Relaxed structures: Fm-3m CdO(100) on Fd-3m Gd2Ti2O7(100)

5 cells of CdO(100) on 1 of Gd2Ti2O7(100), with [031] along [011]; the film is strained by −3.7% and −3.7% in the plane and +4.3% along its normal. The learned potential PET-MAD placed the film on the substrate, for up to three pairs of terminations. DFT then relaxed up to 6 Å on each side of the interface, with the rest of the substrate held and the rest of the film rigid, and the same atoms of each slab alone.

The interface (50 Cd, 16 Gd, 106 O and 16 Ti atoms), relaxed in r2SCAN+rVV10:
188
Lattice="7.1646 0 0 0 7.1646 0 0 0 60.48" pbc="T T F"
O 5.513 2.291 7.593
Gd 5.752 0.437 8.845
Ti 5.379 3.554 8.848
O 6.356 5.143 9.33
O 3.74 3.996 9.448
O 3.885 0.129 9.747
O 1.278 2.473 9.873
O 5.597 2.273 10.121
O 0.008 0.127 10.478
Gd 3.258 2.054 10.711
Ti 7.054 5.514 11.103
Gd 3.554 5.621 11.108
Ti 0.162 1.99 11.153
O 0 3.735 12.004
O 5.591 5.749 12.137
O 1.519 5.792 12.075
O 1.574 1.573 12.332
O 3.566 3.656 12.262
O 5.838 1.506 12.487
O 3.573 7.155 12.881
Gd 5.361 3.546 13.533
Ti 1.835 0.036 13.597
Ti 5.386 0.123 13.576
Gd 1.836 3.604 13.597
O 0 0 14.362
O 2.122 1.461 14.83
O 5.043 1.461 14.83
O 0 3.582 14.83
O 2.122 5.704 14.83
O 5.043 5.704 14.83
O 3.582 3.582 15.297
Gd 0 1.791 16.096
Ti 3.582 1.791 16.096
Gd 0 5.373 16.096
Ti 3.582 5.373 16.096
O 3.582 0 16.895
O 0 0 17.363
O 2.122 2.122 17.363
O 5.043 2.122 17.363
O 2.122 5.043 17.363
O 5.043 5.043 17.363
O 0 3.582 17.83
Gd 1.791 0 18.629
Gd 5.373 0 18.629
Ti 1.791 3.582 18.629
Ti 5.373 3.582 18.629
O 3.582 3.582 19.428
O 3.582 0 19.896
O 1.461 2.122 19.896
O 5.704 2.122 19.896
O 1.461 5.043 19.896
O 5.704 5.043 19.896
O 0 0 20.363
Ti 0 1.791 21.162
Gd 3.582 1.791 21.162
Ti 0 5.373 21.162
Gd 3.582 5.373 21.162
O 0 3.582 21.961
O 1.461 1.461 22.429
O 5.704 1.461 22.429
O 3.582 3.582 22.429
O 1.461 5.704 22.429
O 5.704 5.704 22.429
O 3.582 0 22.896
Gd 5.414 3.649 23.682
Gd 1.795 3.696 23.746
Ti 1.792 7.065 23.677
Ti 5.368 7.152 23.669
O 7.15 7.151 24.339
O 2.235 5.737 24.892
O 2.031 1.498 25.016
O 0.005 3.657 25.007
O 5.114 5.67 25.001
O 5.042 1.439 25.07
O 3.621 3.531 25.364
Gd 7.099 1.619 25.983
Ti 3.426 1.748 26.128
Ti 3.722 5.268 26.271
Gd 6.909 5.274 26.591
O 3.596 7.157 26.809
O 0.258 0.093 27.422
O 2.163 4.862 27.371
O 4.933 4.9 27.609
O 7.04 3.099 27.715
O 2.567 2.151 27.809
Gd 2.078 6.954 28.442
Ti 1.377 3.541 28.532
O 0.538 5.19 29.098
Cd 5.68 4.304 29.744
O 1.233 3.03 30.374
O 2.377 0.343 30.667
O 5.341 2.104 30.841
O 3.729 4.82 30.823
Cd 0.179 1.19 30.931
Cd 3.266 2.571 30.905
Cd 4.511 6.953 30.988
Cd 1.461 5.35 31.114
O 6.552 6.32 31.214
Cd 3.885 4.777 33.228
O 0.26 1.232 33.34
Cd 5.262 1.975 33.289
O 3.058 2.645 33.272
Cd 2.355 0.486 33.389
Cd 0.929 3.356 33.449
O 1.691 5.47 33.355
Cd 6.63 6.22 33.434
O 4.463 7.003 33.38
O 5.987 4.061 33.523
O 2.374 0.494 35.806
Cd 0.225 1.21 35.806
O 5.24 1.927 35.806
Cd 3.091 2.643 35.806
O 0.941 3.359 35.806
Cd 5.957 4.076 35.806
O 3.807 4.792 35.806
Cd 1.658 5.509 35.806
O 6.673 6.225 35.806
Cd 4.524 6.942 35.806
Cd 2.374 0.494 38.261
O 0.225 1.21 38.261
Cd 5.24 1.927 38.261
O 3.091 2.643 38.261
Cd 0.941 3.359 38.261
O 5.957 4.076 38.261
Cd 3.807 4.792 38.261
O 1.658 5.509 38.261
Cd 6.673 6.225 38.261
O 4.524 6.942 38.261
O 2.374 0.494 40.716
Cd 0.225 1.21 40.716
O 5.24 1.927 40.716
Cd 3.091 2.643 40.716
O 0.941 3.359 40.716
Cd 5.957 4.076 40.716
O 3.807 4.792 40.716
Cd 1.658 5.509 40.716
O 6.673 6.225 40.716
Cd 4.524 6.942 40.716
Cd 2.374 0.494 43.17
O 0.225 1.21 43.17
Cd 5.24 1.927 43.17
O 3.091 2.643 43.17
Cd 0.941 3.359 43.17
O 5.957 4.076 43.17
Cd 3.807 4.792 43.17
O 1.658 5.509 43.17
Cd 6.673 6.225 43.17
O 4.524 6.942 43.17
O 2.374 0.494 45.625
Cd 0.225 1.21 45.625
O 5.24 1.927 45.625
Cd 3.091 2.643 45.625
O 0.941 3.359 45.625
Cd 5.957 4.076 45.625
O 3.807 4.792 45.625
Cd 1.658 5.509 45.625
O 6.673 6.225 45.625
Cd 4.524 6.942 45.625
Cd 2.374 0.494 48.08
O 0.225 1.21 48.08
Cd 5.24 1.927 48.08
O 3.091 2.643 48.08
Cd 0.941 3.359 48.08
O 5.957 4.076 48.08
Cd 3.807 4.792 48.08
O 1.658 5.509 48.08
Cd 6.673 6.225 48.08
O 4.524 6.942 48.08
O 2.375 0.494 50.496
Cd 0.225 1.209 50.511
O 5.241 1.927 50.496
Cd 3.091 2.642 50.511
O 0.942 3.36 50.496
Cd 5.957 4.075 50.511
O 3.808 4.792 50.496
Cd 1.658 5.508 50.511
O 6.674 6.225 50.496
Cd 4.524 6.941 50.511
Cd 2.374 0.491 52.927
O 0.223 1.208 52.92
Cd 5.24 1.924 52.927
O 3.089 2.641 52.92
Cd 0.941 3.357 52.927
O 5.955 4.074 52.92
Cd 3.807 4.79 52.927
O 1.656 5.507 52.92
Cd 6.673 6.223 52.927
O 4.522 6.94 52.92

The strained slab of Fm-3m CdO(100) alone (50 Cd and 50 O atoms), relaxed in r2SCAN+rVV10:
100
Lattice="7.1646 0 0 0 7.1646 0 0 0 35.84" pbc="T T F"
O 2.368 0.485 6.933
Cd 0.219 1.201 6.943
O 5.234 1.918 6.933
Cd 3.085 2.634 6.943
O 0.935 3.351 6.933
Cd 5.951 4.067 6.943
O 3.801 4.784 6.933
Cd 1.652 5.5 6.943
O 6.667 6.217 6.933
Cd 4.518 6.933 6.943
Cd 2.368 0.485 9.357
O 0.219 1.202 9.353
Cd 5.234 1.918 9.357
O 3.085 2.635 9.353
Cd 0.935 3.351 9.357
O 5.951 4.068 9.353
Cd 3.801 4.784 9.357
O 1.652 5.5 9.353
Cd 6.667 6.217 9.357
O 4.518 6.934 9.353
O 2.368 0.486 11.783
Cd 0.219 1.202 11.783
O 5.234 1.919 11.783
Cd 3.085 2.635 11.783
O 0.935 3.352 11.783
Cd 5.951 4.068 11.783
O 3.801 4.784 11.783
Cd 1.652 5.501 11.783
O 6.667 6.217 11.783
Cd 4.518 6.934 11.783
Cd 2.368 0.486 14.238
O 0.219 1.202 14.238
Cd 5.234 1.919 14.238
O 3.085 2.635 14.238
Cd 0.935 3.352 14.238
O 5.951 4.068 14.238
Cd 3.801 4.784 14.238
O 1.652 5.501 14.238
Cd 6.667 6.217 14.238
O 4.518 6.934 14.238
O 2.368 0.486 16.692
Cd 0.219 1.202 16.692
O 5.234 1.919 16.692
Cd 3.085 2.635 16.692
O 0.935 3.352 16.692
Cd 5.951 4.068 16.692
O 3.801 4.784 16.692
Cd 1.652 5.501 16.692
O 6.667 6.217 16.692
Cd 4.518 6.934 16.692
Cd 2.368 0.486 19.147
O 0.219 1.202 19.147
Cd 5.234 1.919 19.147
O 3.085 2.635 19.147
Cd 0.935 3.352 19.147
O 5.951 4.068 19.147
Cd 3.801 4.784 19.147
O 1.652 5.501 19.147
Cd 6.667 6.217 19.147
O 4.518 6.934 19.147
O 2.368 0.486 21.602
Cd 0.219 1.202 21.602
O 5.234 1.919 21.602
Cd 3.085 2.635 21.602
O 0.935 3.352 21.602
Cd 5.951 4.068 21.602
O 3.801 4.784 21.602
Cd 1.652 5.501 21.602
O 6.667 6.217 21.602
Cd 4.518 6.934 21.602
Cd 2.368 0.486 24.057
O 0.219 1.202 24.057
Cd 5.234 1.919 24.057
O 3.085 2.635 24.057
Cd 0.935 3.352 24.057
O 5.951 4.068 24.057
Cd 3.801 4.784 24.057
O 1.652 5.501 24.057
Cd 6.667 6.217 24.057
O 4.518 6.934 24.057
O 2.369 0.486 26.473
Cd 0.219 1.201 26.488
O 5.235 1.919 26.473
Cd 3.085 2.634 26.488
O 0.936 3.352 26.473
Cd 5.951 4.067 26.488
O 3.802 4.785 26.473
Cd 1.652 5.5 26.488
O 6.668 6.218 26.473
Cd 4.518 6.933 26.488
Cd 2.368 0.483 28.904
O 0.217 1.2 28.897
Cd 5.234 1.917 28.904
O 3.083 2.633 28.897
Cd 0.935 3.349 28.904
O 5.949 4.066 28.897
Cd 3.801 4.782 28.904
O 1.65 5.499 28.897
Cd 6.667 6.215 28.904
O 4.516 6.932 28.897

The interface (50 Cd, 16 Gd, 106 O and 16 Ti atoms), relaxed in r2SCAN+rVV10:
188
Lattice="7.1646 0 0 0 7.1646 0 0 0 60.48" pbc="T T F"
O 5.03 2.014 7.174
O 5.033 5.145 7.17
Ti 4.949 3.58 8.078
Gd 5.477 7.16 8.088
O 3.422 3.583 9.206
O 3.854 -0.001 9.419
O 5.863 2.287 9.489
O 5.864 4.877 9.487
O 7.136 7.164 9.917
Gd 3.678 1.801 10.583
Gd 3.675 5.367 10.585
Ti 6.974 1.732 10.764
Ti 6.972 5.425 10.767
O 0.037 3.582 11.542
O 1.577 1.48 11.705
O 1.576 5.686 11.706
O 3.62 3.581 11.949
O 5.633 1.466 11.951
O 5.631 5.698 11.95
O 3.606 7.163 12.463
Ti 1.885 0 13.053
Gd 1.781 3.582 13.075
Gd 5.349 3.583 13.194
Ti 5.394 0 13.295
O 0 0 13.943
O 2.122 1.461 14.41
O 5.043 1.461 14.41
O 0 3.582 14.41
O 2.122 5.704 14.41
O 5.043 5.704 14.41
O 3.582 3.582 14.878
Gd 0 1.791 15.677
Ti 3.582 1.791 15.677
Gd 0 5.373 15.677
Ti 3.582 5.373 15.677
O 3.582 0 16.476
O 0 0 16.943
O 2.122 2.122 16.943
O 5.043 2.122 16.943
O 2.122 5.043 16.943
O 5.043 5.043 16.943
O 0 3.582 17.411
Gd 1.791 0 18.21
Gd 5.373 0 18.21
Ti 1.791 3.582 18.21
Ti 5.373 3.582 18.21
O 3.582 3.582 19.009
O 3.582 0 19.476
O 1.461 2.122 19.476
O 5.704 2.122 19.476
O 1.461 5.043 19.476
O 5.704 5.043 19.476
O 0 0 19.944
Ti 0 1.791 20.743
Gd 3.582 1.791 20.743
Ti 0 5.373 20.743
Gd 3.582 5.373 20.743
O 0 3.582 21.542
O 1.461 1.461 22.009
O 5.704 1.461 22.009
O 3.582 3.582 22.009
O 1.461 5.704 22.009
O 5.704 5.704 22.009
O 3.582 0 22.477
Ti 1.788 7.162 23.151
Gd 1.775 3.549 23.262
Gd 5.381 3.575 23.332
Ti 5.429 7.126 23.345
O 0.015 7.158 23.943
O 0.036 3.547 24.498
O 2.07 5.691 24.465
O 2.025 1.442 24.578
O 5.133 1.446 24.716
O 5.144 5.669 24.66
O 3.617 3.547 24.9
Ti 3.432 1.709 25.714
Ti 3.402 5.388 25.658
Gd 7.154 1.713 25.853
Gd 0.131 5.374 25.86
O 3.608 7.11 26.484
O 2.269 4.854 26.912
O 0.337 7.142 27.054
O 2.609 2.269 27.195
O 7.024 3.556 27.178
Ti 1.359 3.488 28.283
Gd 2.095 0.001 28.449
O 1.03 1.936 29.142
O 1.437 5.002 29.248
O 2.841 0.317 30.587
Cd 0.563 1.164 31.29
O 5.547 1.866 31.438
Cd 3.431 2.52 31.383
Cd 6.367 4.006 31.412
O 4.216 4.682 31.417
Cd 2.036 5.397 31.408
Cd 4.886 6.851 31.363
O 7.036 6.209 31.495
O 1.334 3.226 31.669
O 0.615 1.101 33.841
Cd 5.631 1.838 33.802
O 3.469 2.518 33.83
Cd 4.176 4.69 33.8
O 2.05 5.464 33.809
Cd 7.026 6.148 33.822
O 4.844 6.869 33.788
Cd 2.734 0.415 33.916
Cd 1.313 3.279 33.901
O 6.317 4.002 33.876
O 2.744 0.408 36.268
Cd 0.594 1.124 36.268
O 5.609 1.841 36.268
Cd 3.46 2.557 36.268
O 1.311 3.274 36.268
Cd 6.326 3.99 36.268
O 4.176 4.707 36.268
Cd 2.027 5.423 36.268
O 7.042 6.14 36.268
Cd 4.893 6.856 36.268
Cd 2.744 0.408 38.723
O 0.594 1.124 38.723
Cd 5.609 1.841 38.723
O 3.46 2.557 38.723
Cd 1.311 3.274 38.723
O 6.326 3.99 38.723
Cd 4.176 4.707 38.723
O 2.027 5.423 38.723
Cd 7.042 6.14 38.723
O 4.893 6.856 38.723
O 2.744 0.408 41.177
Cd 0.594 1.124 41.177
O 5.609 1.841 41.177
Cd 3.46 2.557 41.177
O 1.311 3.274 41.177
Cd 6.326 3.99 41.177
O 4.176 4.707 41.177
Cd 2.027 5.423 41.177
O 7.042 6.14 41.177
Cd 4.893 6.856 41.177
Cd 2.744 0.408 43.632
O 0.594 1.124 43.632
Cd 5.609 1.841 43.632
O 3.46 2.557 43.632
Cd 1.311 3.274 43.632
O 6.326 3.99 43.632
Cd 4.176 4.707 43.632
O 2.027 5.423 43.632
Cd 7.042 6.14 43.632
O 4.893 6.856 43.632
O 2.744 0.408 46.087
Cd 0.594 1.124 46.087
O 5.609 1.841 46.087
Cd 3.46 2.557 46.087
O 1.311 3.274 46.087
Cd 6.326 3.99 46.087
O 4.176 4.707 46.087
Cd 2.027 5.423 46.087
O 7.042 6.14 46.087
Cd 4.893 6.856 46.087
Cd 2.744 0.408 48.542
O 0.594 1.124 48.542
Cd 5.609 1.841 48.542
O 3.46 2.557 48.542
Cd 1.311 3.274 48.542
O 6.326 3.99 48.542
Cd 4.176 4.707 48.542
O 2.027 5.423 48.542
Cd 7.042 6.14 48.542
O 4.893 6.856 48.542
O 2.744 0.408 50.958
Cd 0.594 1.123 50.973
O 5.61 1.841 50.958
Cd 3.46 2.556 50.973
O 1.311 3.274 50.958
Cd 6.326 3.989 50.973
O 4.177 4.707 50.958
Cd 2.027 5.422 50.973
O 7.043 6.14 50.958
Cd 4.893 6.855 50.973
Cd 2.744 0.406 53.389
O 0.593 1.123 53.382
Cd 5.609 1.839 53.389
O 3.459 2.556 53.382
Cd 1.311 3.272 53.389
O 6.324 3.989 53.382
Cd 4.176 4.705 53.389
O 2.026 5.421 53.382
Cd 7.042 6.138 53.389
O 4.891 6.854 53.382
